Relaxed structures from a DFT study of the reaction Ga (adatom) + Al (top layer) → Ga (top layer) + Al (adatom) (an adatom's exchange into the top layer) on clean AlAs(110)

They can include metastable forms and reference structures, such as a clean host or a free molecule. Learned potentials proposed many of the starting structures, and made any amorphous part.

A slab (Al30As30GaH12, net moment 1 μB), relaxed in r2SCAN+rVV10 with the first 24 atoms held:
73
Lattice="12.0183 0 0 0 11.331 0 0 0 22.5" pbc="T T F"
H 0 0.912 6
H 4.006 0.912 6
H 8.012 0.912 6
H 2.003 3.366 6.041
H 6.009 3.366 6.041
H 10.015 3.366 6.041
H 0 6.578 6
H 4.006 6.578 6
H 8.012 6.578 6
H 2.003 9.031 6.041
H 6.009 9.031 6.041
H 10.015 9.031 6.041
Al 0 0 7.29
Al 4.006 0 7.29
Al 8.012 0 7.29
As 2.003 4.249 7.29
As 6.009 4.249 7.29
As 10.015 4.249 7.29
Al 0 5.665 7.29
Al 4.006 5.665 7.29
Al 8.012 5.665 7.29
As 2.003 9.915 7.29
As 6.009 9.915 7.29
As 10.015 9.915 7.29
As 4.011 1.347 9.319
As 8.007 1.347 9.319
As 0 1.36 9.307
Al 2.011 2.763 9.27
Al 6.009 2.766 9.271
Al 10.007 2.763 9.27
As 0 7.007 9.309
As 4.01 7.009 9.323
As 8.009 7.009 9.323
Al 2.002 8.421 9.259
Al 6.009 8.43 9.271
Al 10.017 8.421 9.259
As 2.013 4.147 11.304
As 6.009 4.134 11.321
As 10.005 4.147 11.304
Al 0 5.554 11.266
Al 4.011 5.577 11.297
Al 8.007 5.577 11.297
As 2.003 9.845 11.274
As 6.009 9.829 11.308
As 10.015 9.845 11.274
Al 0 11.275 11.28
Al 4.008 11.264 11.302
Al 8.01 11.264 11.303
As 0 6.992 13.222
As 3.98 1.346 13.334
As 8.039 1.346 13.334
As 0 1.416 13.273
As 4.002 7.018 13.301
As 8.017 7.018 13.301
Al 1.977 8.416 13.29
Al 10.041 8.416 13.29
Al 2 2.847 13.431
Al 6.01 2.758 13.413
Al 10.018 2.847 13.43
Al 6.009 8.426 13.362
Al 0 10.904 14.791
Al 3.993 5.168 14.872
Al 8.025 5.168 14.872
Al 4.031 10.8 14.855
Al 7.987 10.799 14.854
Al 0 5.504 15.182
As 6.009 4.013 15.521
As 1.98 4.069 15.547
As 10.038 4.069 15.547
As 6.009 9.608 15.542
As 1.95 9.651 15.452
As 10.068 9.652 15.452
Ga 0.001 7.827 16.711

A slab (Al30As30GaH12, net moment 1 μB), relaxed in r2SCAN+rVV10 with the first 24 atoms held:
73
Lattice="12.0183 0 0 0 11.331 0 0 0 22.5" pbc="T T F"
H 0 0.912 6
H 4.006 0.912 6
H 8.012 0.912 6
H 2.003 3.366 6.041
H 6.009 3.366 6.041
H 10.015 3.366 6.041
H 0 6.578 6
H 4.006 6.578 6
H 8.012 6.578 6
H 2.003 9.031 6.041
H 6.009 9.031 6.041
H 10.015 9.031 6.041
Al 0 0 7.29
Al 4.006 0 7.29
Al 8.012 0 7.29
As 2.003 4.249 7.29
As 6.009 4.249 7.29
As 10.015 4.249 7.29
Al 0 5.665 7.29
Al 4.006 5.665 7.29
Al 8.012 5.665 7.29
As 2.003 9.915 7.29
As 6.009 9.915 7.29
As 10.015 9.915 7.29
As 0 1.345 9.322
As 4 1.353 9.311
As 8.018 1.353 9.311
Al 1.998 2.767 9.274
Al 6.009 2.759 9.261
Al 10.02 2.767 9.274
As 0 7.006 9.322
As 4.003 7.009 9.321
As 8.016 7.009 9.321
Al 2 8.424 9.267
Al 6.009 8.416 9.251
Al 10.019 8.424 9.267
As 6.009 9.859 11.246
As 2 4.152 11.315
As 6.009 4.154 11.283
As 10.019 4.152 11.315
Al 0 5.585 11.302
Al 4.003 5.573 11.294
Al 8.016 5.573 11.294
As 1.994 9.818 11.303
As 10.024 9.818 11.303
Al 0 11.267 11.31
Al 3.984 11.258 11.28
Al 8.034 11.259 11.28
As 0 1.382 13.321
As 3.998 1.358 13.287
As 8.02 1.358 13.287
Al 6.009 2.778 13.342
As 0 7.019 13.309
As 4.015 7.008 13.288
As 8.004 7.008 13.287
Al 6.01 8.448 13.252
Al 2.012 2.817 13.421
Al 10.007 2.817 13.421
Al 2.011 8.433 13.373
Al 10.007 8.433 13.373
Al 0 10.844 14.846
Al 3.95 10.838 14.821
Al 8.068 10.838 14.821
Al 0 5.188 14.896
Al 4.033 5.304 15.058
Al 7.984 5.305 15.058
As 6.009 9.69 15.408
As 6.009 3.935 15.466
As 1.99 9.65 15.524
As 10.029 9.65 15.524
As 2.012 4.042 15.555
As 10.006 4.043 15.555
Ga 6.007 6.942 16.324

A slab (Al30As30GaH12, net moment 1 μB), relaxed in r2SCAN+rVV10 with the first 24 atoms held:
73
Lattice="12.0183 0 0 0 11.331 0 0 0 22.5" pbc="T T F"
H 0 0.912 6
H 4.006 0.912 6
H 8.012 0.912 6
H 2.003 3.366 6.041
H 6.009 3.366 6.041
H 10.015 3.366 6.041
H 0 6.578 6
H 4.006 6.578 6
H 8.012 6.578 6
H 2.003 9.031 6.041
H 6.009 9.031 6.041
H 10.015 9.031 6.041
Al 0 0 7.29
Al 4.006 0 7.29
Al 8.012 0 7.29
As 2.003 4.249 7.29
As 6.009 4.249 7.29
As 10.015 4.249 7.29
Al 0 5.665 7.29
Al 4.006 5.665 7.29
Al 8.012 5.665 7.29
As 2.003 9.915 7.29
As 6.009 9.915 7.29
As 10.015 9.915 7.29
As 0.009 1.339 9.321
As 4 1.346 9.321
As 8.013 1.369 9.296
Al 1.999 2.764 9.27
Al 5.999 2.762 9.266
Al 10.034 2.759 9.265
As 0.005 7.005 9.33
As 3.998 7.007 9.323
As 8.011 7.003 9.315
Al 2.001 8.433 9.277
Al 6.006 8.415 9.251
Al 10.015 8.418 9.261
As 2.006 4.12 11.33
As 5.993 4.143 11.304
As 10.033 4.141 11.303
Al 8.016 5.531 11.256
Al 0.012 5.569 11.308
Al 3.995 5.569 11.293
As 1.998 9.826 11.321
As 6.006 9.854 11.253
As 10.013 9.865 11.26
Al 0.004 11.277 11.33
Al 3.991 11.258 11.302
Al 8.01 11.277 11.256
As 8.018 1.445 13.227
As 8.059 7.005 13.207
Al 6.036 8.395 13.225
As 4.03 1.32 13.346
As 0.002 6.998 13.32
As 4.007 7.015 13.283
Al 10.062 8.484 13.294
As 11.99 1.332 13.366
Al 1.994 2.746 13.431
Al 6 2.838 13.422
Al 10.035 2.847 13.43
Al 1.99 8.436 13.395
Al 0.053 10.545 14.577
Al 8.011 10.956 14.741
Al 12.008 5.134 14.865
Ga 4.015 5.169 14.856
Al 3.912 10.758 14.851
Al 8.007 5.451 15.175
As 6.085 9.678 15.391
As 2.018 4.007 15.541
As 6.019 4.049 15.547
As 9.872 9.67 15.52
As 9.988 4.045 15.562
As 2.011 9.555 15.616
Al 7.997 7.944 16.017
